Relaxed structures from a DFT study of interstitial N next to interstitial N in GaN (P63mc)

They can include metastable forms, forms that only their symmetry keeps from distorting, and reference structures, such as a clean host or a free molecule. Many lattices were held, and may come from another functional. Learned potentials proposed many of the starting structures, and made any amorphous part.

A supercell with the defect (78 Ga and 80 N atoms, charge +2), relaxed in r2SCAN:
158
Lattice="11.1438 -2.7574 5.1846 -1.592 -8.2721 10.3692 6.3679 -5.5148 -10.3692" pbc="T T T"
N 8.042 -6.574 -8.396
Ga 6.367 -7.355 -7.761
N 9.526 -7.377 -5.814
N 12.621 -7.381 -5.846
N 6.357 -7.347 -5.823
N 4.767 -4.588 -5.84
Ga 6.382 -9.189 -5.192
Ga 7.945 -6.463 -5.162
Ga 4.769 -6.433 -5.185
Ga 11.082 -6.441 -5.165
N 6.377 -3.682 -3.273
N 6.396 -9.182 -3.242
N 9.554 -9.2 -3.22
N 12.732 -9.186 -3.236
N 15.935 -9.162 -3.244
N 4.778 -6.433 -3.242
N 7.953 -6.434 -3.228
N 11.105 -6.428 -3.223
N 3.189 -3.684 -3.238
Ga 4.775 -10.033 -2.668
Ga 7.968 -10.116 -2.586
Ga 11.147 -10.117 -2.591
Ga 14.322 -10.108 -2.605
Ga 9.532 -7.36 -2.583
Ga 12.669 -7.359 -2.573
Ga 15.754 -7.373 -2.569
Ga 6.365 -7.347 -2.591
Ga 4.789 -4.596 -2.611
Ga 7.957 -4.596 -2.598
N 14.326 -10.094 -0.657
N 4.674 -9.849 -0.731
N 3.141 -7.23 -0.661
N 4.813 -4.61 -0.66
N 7.971 -4.605 -0.65
N 3.262 -1.902 -0.657
N 7.952 -10.136 -0.625
N 11.144 -10.112 -0.639
N 6.376 -7.361 -0.64
N 9.549 -7.356 -0.635
N 12.725 -7.348 -0.633
N 11.152 -4.597 -0.632
N 6.631 -13.016 -0.537
Ga 11.219 -11.946 -0.006
Ga 14.338 -11.932 -0.027
Ga 6.361 -9.192 -0.002
Ga 9.561 -9.18 0.006
Ga 12.733 -9.182 -0.003
Ga 4.791 -6.429 -0.006
Ga 7.96 -6.436 0
Ga 11.136 -6.432 0.009
Ga 14.313 -6.428 0.004
Ga 3.225 -3.734 -0.009
Ga 6.389 -3.688 -0.007
Ga 9.555 -3.689 -0.013
Ga 1.681 -1.144 0.049
N 5.622 -12.433 0.125
Ga 8.206 -11.916 0.053
N 5.508 -12.372 1.404
N 4.361 -11.708 1.739
N 9.566 -14.722 1.949
N 11.203 -11.935 1.947
N 14.32 -11.913 1.918
N 6.365 -9.23 1.945
N 12.725 -9.17 1.944
N 4.782 -6.463 1.947
N 3.214 -3.743 1.942
N 6.38 -3.693 1.945
N 9.554 -3.698 1.941
N 8.125 -11.956 1.977
N 9.551 -9.19 1.955
N 3.119 -9.12 1.953
N 1.562 -6.411 1.957
N 7.96 -6.447 1.951
N 11.141 -6.424 1.96
Ga 9.686 -12.896 2.62
Ga 12.77 -12.86 2.581
Ga 7.978 -10.114 2.612
Ga 11.15 -10.098 2.592
Ga 14.315 -10.075 2.573
Ga 4.718 -9.957 2.617
Ga 6.378 -7.364 2.588
Ga 9.556 -7.351 2.593
Ga 3.154 -7.295 2.61
Ga 12.733 -7.34 2.591
Ga 1.586 -4.586 2.599
Ga 4.804 -4.633 2.594
Ga 7.963 -4.613 2.591
Ga 11.147 -4.592 2.594
Ga 3.266 -1.949 2.619
Ga 6.373 -1.861 2.575
Ga 6.76 -13.096 2.688
N 14.052 -15.657 4.449
N 6.393 -12.883 4.533
N 1.587 -10.107 4.55
N 4.771 -10.104 4.531
N 11.134 -10.097 4.545
N 6.37 -7.364 4.538
N 9.549 -7.348 4.544
N 12.722 -7.306 4.543
N 4.773 -4.614 4.542
N 7.958 -4.6 4.545
N 9.56 -12.876 4.561
N 12.735 -12.86 4.553
N 7.959 -10.111 4.552
N 3.179 -7.349 4.556
N 1.596 -4.6 4.55
N 11.15 -4.559 4.557
Ga 15.15 -14.256 4.941
Ga 4.778 -11.948 5.145
Ga 12.517 -14.707 5.197
Ga 7.98 -11.933 5.212
Ga 11.127 -11.922 5.202
Ga 14.223 -11.75 5.198
Ga 3.174 -9.187 5.189
Ga 6.373 -9.191 5.19
Ga 9.546 -9.181 5.195
Ga 12.691 -9.126 5.191
Ga 1.592 -6.432 5.198
Ga 4.782 -6.444 5.182
Ga 7.957 -6.436 5.182
Ga 11.121 -6.423 5.191
Ga 3.188 -3.701 5.2
Ga 6.353 -3.697 5.183
Ga 9.534 -3.662 5.179
N 12.637 -14.683 7.135
N 7.956 -11.942 7.147
N 11.119 -11.928 7.147
N 3.196 -9.198 7.132
N 6.374 -9.194 7.134
N 9.545 -9.182 7.145
N 4.79 -6.434 7.129
N 7.97 -6.426 7.133
N 11.137 -6.422 7.143
N 1.603 -6.445 7.165
Ga 9.54 -12.866 7.787
Ga 12.694 -12.842 7.788
Ga 1.617 -10.128 7.765
Ga 4.788 -10.122 7.76
Ga 7.963 -10.104 7.787
Ga 11.127 -10.095 7.797
Ga 0.021 -7.362 7.76
Ga 3.218 -7.365 7.763
Ga 6.38 -7.353 7.76
Ga 9.551 -7.35 7.785
N 4.803 -10.131 9.71
N 7.975 -10.111 9.748
N 3.287 -7.387 9.713
N 6.406 -7.355 9.705
N 9.564 -7.355 9.746
N 11.142 -10.107 9.758
Ga 6.372 -9.186 10.341
Ga 11.141 -11.949 10.381
Ga 3.231 -9.22 10.367
Ga 9.556 -9.188 10.393
N 11.157 -11.95 12.348
N 6.344 -9.173 12.288
N 9.551 -9.185 12.406
Ga 7.899 -10.138 12.882
